Relaxed point defects in TlTbCl4 (C2/c)

Each is one defect in a periodic cell, named by the atoms that it adds and removes. Nearby atoms may have rearranged, and its site needn't be the most stable one. Unless it was free, the lattice is the bulk crystal's, which may come from another functional.

One Cl vacancy (Cl31Tb8Tl8, charge +1), relaxed in r2SCAN+rVV10:
47
Lattice="5.8341 8.9696 -5.7027 5.8341 -8.9696 -5.7027 -2.8687 0 -12.0393" pbc="T T T"
Cl 5.168 -0.847 -19.669
Cl 5.335 3.255 -19.315
Cl 9.143 -0.781 -18.53
Cl 4.15 0.737 -16.848
Tl 2.677 -5.94 -16.512
Tb 2.073 -0.799 -16.394
Cl 7.798 -3.145 -16.095
Tl 5.856 3.294 -15.977
Cl 4.196 5.958 -15.78
Cl 7.902 0.765 -15.614
Cl 3.024 -0.727 -13.963
Cl 3.2 2.961 -13.657
Tl 1.614 5.644 -13.682
Cl 10.143 -0.896 -13.452
Tb 5.085 -7.683 -13.087
Cl 3.069 -6.087 -13.147
Tb 8.453 1.212 -13.084
Tb 1.317 1.292 -13.137
Cl 6.683 -5.677 -12.899
Cl -0.318 -0.87 -12.858
Cl 6.79 3.169 -12.88
Cl -0.408 3.183 -12.823
Tl 4.473 -3.41 -12.718
Cl 6.733 -0.859 -12.664
Cl 2.234 0.572 -10.793
Cl 2.03 -3.284 -10.598
Cl 9.245 0.74 -10.571
Cl 9.184 -3.206 -10.387
Tl 3.973 3.423 -10.409
Tb 0.325 -1.357 -10.318
Cl 5.739 5.914 -10.275
Tb 3.803 7.624 -10.298
Tb 7.481 -1.298 -10.166
Cl -1.18 0.857 -9.975
Cl 5.871 0.905 -9.848
Tl 7.049 -5.538 -9.673
Cl 5.472 -2.874 -9.719
Cl 0.954 -0.839 -7.818
Cl 4.604 -6.079 -7.575
Tl 3.036 -3.371 -7.487
Tb 6.458 1.396 -7.354
Cl 4.541 3.095 -7.195
Cl 4.456 -0.456 -6.877
Tl 6.155 5.639 -6.933
Cl -0.241 0.705 -4.875
Cl 4.129 -3.198 -4.382
Cl 3.307 1.041 -3.663

One Cl vacancy (Cl31Tb8Tl8, charge -1), relaxed in r2SCAN+rVV10:
47
Lattice="5.8341 8.9696 -5.7027 5.8341 -8.9696 -5.7027 -2.8687 0 -12.0393" pbc="T T T"
Cl 5.382 -0.641 -19.661
Cl 5.387 3.143 -19.199
Tl 6.879 -3.373 -18.9
Cl 8.968 -0.875 -18.5
Cl 4.316 0.647 -16.602
Tl 2.972 -5.047 -16.352
Tb 2.487 -1.338 -16.11
Tl 6.04 3.337 -16.016
Cl 4.132 5.789 -16.031
Cl 7.693 -3 -15.756
Cl 7.947 0.789 -15.559
Tl 4.984 -3.323 -13.91
Cl 3.111 -0.709 -13.634
Cl 10.26 -0.851 -13.46
Tb 4.92 -7.818 -13.301
Tb 1.3 1.292 -13.294
Cl 3.081 3.155 -13.295
Cl 3.223 -5.909 -13.198
Cl -0.376 -0.883 -13.011
Tb 8.63 1.321 -13.041
Cl -0.602 3.014 -13.032
Cl 6.89 3.201 -12.898
Cl 6.766 -0.61 -12.595
Cl 1.893 0.684 -10.778
Cl 2.043 -3.17 -10.68
Tb 0.169 -1.411 -10.473
Cl 9.266 0.873 -10.548
Cl 5.52 5.754 -10.365
Cl 9.163 -3.058 -10.264
Tb 3.812 7.66 -10.284
Tl 7.095 -5.44 -10.177
Tb 7.475 -1.12 -10.119
Cl -1.577 0.622 -10.081
Tl 3.495 3.287 -9.846
Cl 5.79 0.981 -9.566
Cl 5.627 -2.793 -9.498
Cl 4.668 -5.994 -7.92
Cl 0.737 -1.051 -7.925
Cl 1.061 2.76 -7.908
Tl 3.096 -3.345 -7.598
Tl 6.359 5.578 -7.204
Tb 6.457 1.31 -7.033
Cl 4.576 3.053 -6.757
Cl 4.817 -0.819 -6.621
Cl -0.251 0.686 -5.067
Cl 3.444 -3.05 -4.117
Cl 3.656 0.851 -3.785

One Tl vacancy (Cl32Tb8Tl7, charge -1), relaxed in r2SCAN+rVV10:
47
Lattice="5.8341 8.9696 -5.7027 5.8341 -8.9696 -5.7027 -2.8687 0 -12.0393" pbc="T T T"
Cl 5.298 -0.679 -19.61
Cl 5.522 3.004 -19.438
Tl 6.694 -3.347 -18.626
Cl 9.02 -0.949 -18.47
Cl 4.118 0.962 -16.671
Cl 4.304 -2.882 -16.479
Tl 6.423 3.372 -16.384
Tb 2.413 -1.172 -16.286
Cl 4.293 5.762 -16.253
Cl 7.869 -3.191 -15.572
Cl 7.909 0.599 -15.552
Cl 3.017 -0.719 -13.749
Cl 10.349 -0.945 -13.456
Tb 1.287 1.374 -13.359
Cl 3.022 3.27 -13.4
Tl 4.942 -3.409 -13.223
Tb 4.889 -7.778 -13.144
Tb 8.647 1.194 -13.075
Cl -0.693 2.999 -13.124
Cl -0.468 -0.679 -12.957
Cl 6.813 2.982 -12.888
Cl 6.897 -0.864 -12.616
Cl 3.211 -5.947 -12.519
Cl 1.864 0.85 -10.825
Cl 2.11 -2.907 -10.594
Cl 9.317 0.783 -10.585
Cl 5.669 5.785 -10.65
Tb 0.122 -1.251 -10.438
Tl 3.857 3.281 -10.271
Tb 3.849 7.556 -10.259
Tb 7.581 -1.251 -10.091
Cl 9.241 -3.209 -9.971
Cl 5.592 -2.907 -9.947
Cl -1.612 0.783 -9.935
Tl 7.112 -5.601 -9.842
Cl 5.84 0.85 -9.707
Cl 4.49 -5.946 -8.002
Cl 0.805 -0.865 -7.912
Cl 0.891 2.98 -7.623
Tl 6.823 5.62 -7.587
Tl 2.757 -3.406 -7.303
Tb 6.414 1.375 -7.173
Cl 4.672 3.263 -7.125
Cl 4.681 -0.717 -6.784
Cl -0.205 0.592 -4.968
Cl 3.391 -2.88 -4.054
Cl 3.575 0.959 -3.859

One interstitial Cl atom (Cl33Tb8Tl8, charge +1), loosely relaxed in r2SCAN+rVV10:
49
Lattice="5.8341 8.9696 -5.7027 5.8341 -8.9696 -5.7027 -2.8687 0 -12.0393" pbc="T T T"
Cl 5.128 -0.919 -19.576
Cl 5.437 3.072 -19.505
Cl 5.002 -5.483 -18.766
Cl 8.96 -0.659 -18.454
Cl 3.976 0.877 -16.799
Tb 2.237 -1.198 -16.612
Cl 4.122 -2.9 -16.406
Tl 6.081 3.3 -16.167
Tl 2.203 -5.524 -16.084
Cl 7.891 -3.052 -15.899
Cl 4.117 5.744 -15.828
Cl 8 0.835 -15.502
Cl 2.66 -0.468 -13.863
Tl 5.667 -3.614 -13.733
Cl 10.511 -0.672 -13.496
Tl 1.482 5.686 -13.5
Cl 2.827 2.941 -13.349
Tb 4.954 -7.686 -13.226
Cl 3.336 -5.702 -13.05
Tb 8.658 1.295 -12.978
Tb 0.729 1.514 -12.962
Cl -0.545 -0.874 -12.852
Cl 6.662 2.942 -12.859
Cl 4.175 -0.99 -12.663
Cl 7.235 -1.023 -12.685
Cl 1.848 0.68 -10.751
Cl 1.959 -3.117 -10.577
Cl 9.279 0.74 -10.455
Cl 5.653 5.867 -10.435
Cl 9.403 -3.144 -10.306
Tb 0.08 -1.411 -10.327
Tl 3.862 3.305 -10.298
Tb 3.908 7.754 -10.265
Cl 5.657 -3.11 -10.169
Tb 7.554 -1.371 -10.102
Cl -1.52 0.848 -10.071
Cl 5.823 0.748 -9.855
Cl 0.673 -0.954 -7.827
Cl 1.236 2.723 -7.789
Cl 4.551 -5.796 -7.41
Tl 2.567 -3.448 -7.326
Tb 6.436 1.311 -7.346
Tl 6.318 5.586 -7.183
Cl 4.59 3.068 -7.079
Cl 4.459 -0.651 -6.984
Cl -0.218 0.853 -5.008
Tl 1.682 3.395 -4.56
Cl 3.302 -2.941 -4.128
Cl 3.535 0.773 -3.508

One interstitial Cl atom (Cl33Tb8Tl8, charge -1), relaxed in r2SCAN+rVV10:
49
Lattice="5.8341 8.9696 -5.7027 5.8341 -8.9696 -5.7027 -2.8687 0 -12.0393" pbc="T T T"
Cl 5.253 -0.823 -19.702
Cl 5.244 3.204 -19.348
Cl 8.948 -0.98 -18.1
Cl 4.171 0.757 -16.759
Tl 2.912 -5.73 -16.575
Cl 4.403 -3.024 -16.601
Tb 2.428 -1.354 -16.396
Tl 6.057 3.368 -16.152
Cl 4.29 5.848 -15.969
Cl 8.035 0.919 -15.467
Cl 7.835 -2.974 -15.126
Tl 1.802 5.585 -14.013
Cl 3.09 -0.844 -13.948
Cl -0.278 3.295 -13.9
Tl 5.079 -3.279 -13.401
Tb 1.313 1.238 -13.258
Cl 3.256 2.932 -13.299
Cl 2.989 -5.853 -13.155
Cl 10.451 -0.49 -13.224
Tb 4.643 -7.806 -13.132
Cl -0.381 -0.919 -12.986
Tb 8.577 1.51 -12.963
Cl 6.721 3.26 -12.888
Cl 6.81 -0.564 -12.653
Cl 2.579 0.085 -11.024
Cl 0.096 1.919 -10.943
Cl 9.363 -2.865 -10.607
Cl 1.873 -3.108 -10.396
Tb 0.199 -1.056 -10.427
Cl 9.087 1.051 -10.433
Tb 7.437 -1.181 -10.183
Cl 5.594 5.796 -10.159
Cl 5.733 -3.081 -10.113
Tl 3.094 3.05 -9.909
Tb 3.884 7.678 -9.918
Cl -2.199 0.13 -9.678
Cl 5.728 0.899 -9.712
Cl 0.786 -0.629 -7.895
Cl 0.728 2.933 -7.694
Cl 4.591 -5.697 -7.531
Tl 2.656 -3.239 -7.326
Tb 6.426 1.291 -7.208
Tl 6.145 5.622 -6.97
Cl 4.658 -0.784 -6.86
Cl 4.46 2.956 -6.888
Cl -0.312 0.814 -4.954
Tl 1.906 3.303 -4.785
Cl 3.626 -3.294 -4.216
Cl 3.568 0.664 -3.802

One interstitial Tb atom (Cl32Tb9Tl8, charge +3), loosely relaxed in r2SCAN+rVV10:
49
Lattice="5.8341 8.9696 -5.7027 5.8341 -8.9696 -5.7027 -2.8687 0 -12.0393" pbc="T T T"
Cl 5.315 -0.94 -19.637
Cl 5.283 2.99 -19.309
Cl 9.036 -0.719 -18.546
Cl 4.259 0.602 -16.703
Tb 2.474 -1.371 -16.243
Tb 6.046 -5.344 -16.137
Tl 6.061 3.332 -16.122
Cl 4.186 -3.511 -15.967
Cl 4.245 6.218 -15.993
Cl 4.407 -7.529 -15.68
Tl 1.604 -5.741 -15.724
Cl 7.84 0.613 -15.525
Tl 1.843 5.766 -14.152
Cl 3.347 3.058 -13.93
Cl 3.064 -0.732 -13.696
Tb 1.468 1.356 -13.596
Cl 6.536 -5.607 -13.517
Cl 10.221 -1.01 -13.49
Cl -0.279 3.349 -13.054
Tb 4.792 -7.595 -12.953
Tb 8.609 1.123 -13.018
Cl -0.455 -0.413 -12.89
Cl 6.792 2.98 -12.926
Cl 2.91 -5.903 -12.615
Cl 6.79 -0.938 -12.589
Tl 4.435 -3.205 -12.376
Cl 1.854 1.439 -10.874
Tl 4.648 3.23 -10.827
Cl 2.07 5.473 -10.588
Cl 5.769 6.029 -10.562
Cl 2.038 -2.734 -10.539
Cl 9.266 0.549 -10.521
Tb 0.216 -0.971 -10.419
Tb 3.793 7.619 -10.295
Tb 7.483 -1.442 -10.093
Cl 5.708 0.558 -9.667
Cl 5.728 -3.294 -9.588
Cl 0.879 -0.401 -7.947
Cl 4.575 -6.014 -7.268
Tl 2.793 -3.438 -7.269
Tb 6.36 1.115 -7.163
Tl 6.292 5.52 -7.192
Cl 4.524 2.915 -7.128
Cl 4.766 -1.042 -6.717
Cl 3.485 5.756 -4.932
Cl -0.341 0.772 -4.831
Tl 1.744 3.336 -4.512
Cl 3.633 0.737 -3.973
Cl 3.352 -2.939 -3.937

One interstitial Tl atom (Cl32Tb8Tl9, charge +3), relaxed in r2SCAN+rVV10:
49
Lattice="5.8341 8.9696 -5.7027 5.8341 -8.9696 -5.7027 -2.8687 0 -12.0393" pbc="T T T"
Cl 5.321 -0.953 -19.604
Cl 5.327 3.028 -19.273
Cl 5.438 -5.585 -18.602
Cl 9.024 -0.714 -18.531
Cl 4.265 0.573 -16.628
Tl 6.007 -5.345 -16.158
Tb 2.449 -1.383 -16.211
Tl 6.085 3.362 -16.122
Cl 4.159 -3.493 -15.869
Cl 4.26 6.18 -15.921
Tl 1.655 -5.732 -15.745
Cl 4.374 -7.608 -15.648
Cl 7.829 0.618 -15.503
Tl 1.8 5.766 -14.106
Cl 3.224 3.026 -13.976
Cl 6.559 -5.581 -13.689
Cl 2.95 -0.738 -13.658
Tb 1.35 1.335 -13.563
Cl 10.161 -1.023 -13.465
Tb 8.591 1.14 -12.994
Cl 6.821 3.056 -12.977
Tb 4.791 -7.625 -12.938
Cl -0.557 -0.436 -12.857
Cl 2.965 -5.883 -12.603
Cl 6.72 -0.865 -12.542
Tl 4.46 -3.186 -12.398
Tl 4.587 3.219 -10.967
Cl 1.835 1.371 -10.873
Cl 2.044 5.462 -10.688
Cl 2.038 -2.731 -10.569
Cl 9.225 0.569 -10.491
Cl 5.707 5.984 -10.465
Tb 0.202 -0.972 -10.386
Tb 3.764 7.615 -10.274
Tb 7.436 -1.426 -10.063
Cl 5.834 -3.419 -9.668
Cl 5.717 0.612 -9.585
Cl 0.899 -0.408 -7.914
Tl 2.965 -3.461 -7.425
Cl 4.608 -6.056 -7.22
Tl 6.359 5.617 -7.158
Tb 6.449 1.121 -7.093
Cl 4.589 2.94 -6.959
Cl 4.79 -1.003 -6.688
Tl 2.145 3.3 -5.158
Cl 3.546 5.874 -4.932
Cl -0.344 0.749 -4.815
Cl 3.33 -2.962 -4.014
Cl 3.546 0.7 -3.951

One interstitial Tl atom (Cl32Tb8Tl9, charge +1), relaxed in r2SCAN+rVV10:
49
Lattice="5.8341 8.9696 -5.7027 5.8341 -8.9696 -5.7027 -2.8687 0 -12.0393" pbc="T T T"
Cl 5.274 -0.94 -19.635
Cl 5.272 3.043 -19.456
Cl 9.106 -0.772 -18.431
Cl 4.17 0.741 -16.765
Tl 6.183 -5.327 -16.388
Tb 2.451 -1.338 -16.322
Tl 6.193 3.32 -16.258
Cl 4.129 -3.27 -16.069
Cl 8.095 -3.111 -15.85
Cl 4.291 5.975 -15.895
Tl 1.894 -5.65 -15.822
Cl 8.009 0.79 -15.477
Tl 1.788 5.664 -13.942
Cl 3.052 -0.741 -13.818
Cl 3.234 2.972 -13.737
Cl -0.427 3.201 -13.715
Tb 1.3 1.27 -13.553
Cl 6.552 -5.66 -13.372
Cl 10.432 -0.712 -13.4
Tb 4.874 -7.622 -13.082
Cl -0.479 -0.684 -12.919
Tb 8.595 1.246 -12.933
Cl 6.664 2.979 -12.837
Cl 2.916 -5.973 -12.718
Tl 4.487 -3.258 -12.613
Cl 6.907 -0.931 -12.636
Cl 1.997 0.888 -10.979
Tl 4.358 3.341 -10.717
Cl 2.076 -2.933 -10.544
Cl 5.868 6.017 -10.45
Tb 0.238 -1.125 -10.412
Cl 9.2 0.677 -10.435
Tb 3.983 7.756 -10.202
Tb 7.495 -1.426 -10.118
Cl -1.501 0.987 -9.969
Cl 5.827 -3.347 -9.798
Cl 5.71 0.6 -9.749
Cl 0.913 -0.56 -7.92
Tb 6.376 1.149 -7.248
Cl 4.461 -5.807 -7.121
Tl 2.538 -3.341 -7.087
Cl 4.506 2.925 -7.13
Tl 6.237 5.59 -7.058
Cl 4.729 -0.99 -6.823
Cl -0.181 0.906 -4.915
Cl 3.669 5.955 -4.857
Tl 2.053 3.314 -4.84
Cl 3.362 -2.977 -3.976
Cl 3.531 0.656 -3.974

One interstitial Tl atom (Cl32Tb8Tl9, charge +2, atomic moments summing to 0.9 μB), relaxed in r2SCAN+rVV10:
49
Lattice="5.8341 8.9696 -5.7027 5.8341 -8.9696 -5.7027 -2.8687 0 -12.0393" pbc="T T T"
Cl 5.262 -1.018 -19.642
Cl 5.289 2.968 -19.417
Cl 9.081 -0.704 -18.506
Cl 4.204 0.658 -16.739
Tl 6.066 -5.289 -16.25
Tb 2.433 -1.343 -16.253
Tl 6.189 3.343 -16.242
Cl 4.127 -3.338 -16.037
Cl 4.32 6.064 -15.911
Tl 1.788 -5.696 -15.807
Cl 4.362 -7.83 -15.672
Cl 7.948 0.719 -15.505
Tl 1.832 5.737 -14.008
Cl 3.245 3.02 -13.842
Cl 3.051 -0.706 -13.741
Cl 6.62 -5.623 -13.517
Cl 10.362 -0.829 -13.466
Tb 1.353 1.317 -13.528
Cl -0.412 3.29 -13.229
Tb 4.862 -7.597 -13.045
Tb 8.611 1.199 -12.967
Cl -0.466 -0.595 -12.896
Cl 6.669 2.928 -12.928
Cl 2.956 -5.908 -12.707
Cl 6.882 -0.954 -12.644
Tl 4.474 -3.204 -12.52
Cl 1.925 1.14 -10.91
Tl 4.475 3.258 -10.804
Cl 2.109 -2.826 -10.497
Cl 9.214 0.607 -10.467
Cl 2.184 5.711 -10.527
Cl 5.817 6.018 -10.493
Tb 0.254 -1.05 -10.397
Tb 3.901 7.715 -10.268
Tb 7.499 -1.478 -10.136
Cl 5.901 -3.468 -9.817
Cl 5.69 0.504 -9.716
Cl 0.929 -0.483 -7.908
Tb 6.388 1.074 -7.223
Cl 4.445 -5.827 -7.097
Cl 4.539 2.905 -7.147
Tl 6.338 5.588 -7.106
Tl 2.48 -3.351 -7.02
Cl 4.713 -1.038 -6.745
Tl 2.18 3.314 -5.054
Cl -0.238 0.87 -4.89
Cl 3.684 5.904 -4.924
Cl 3.335 -2.946 -3.858
Cl 3.542 0.713 -3.94
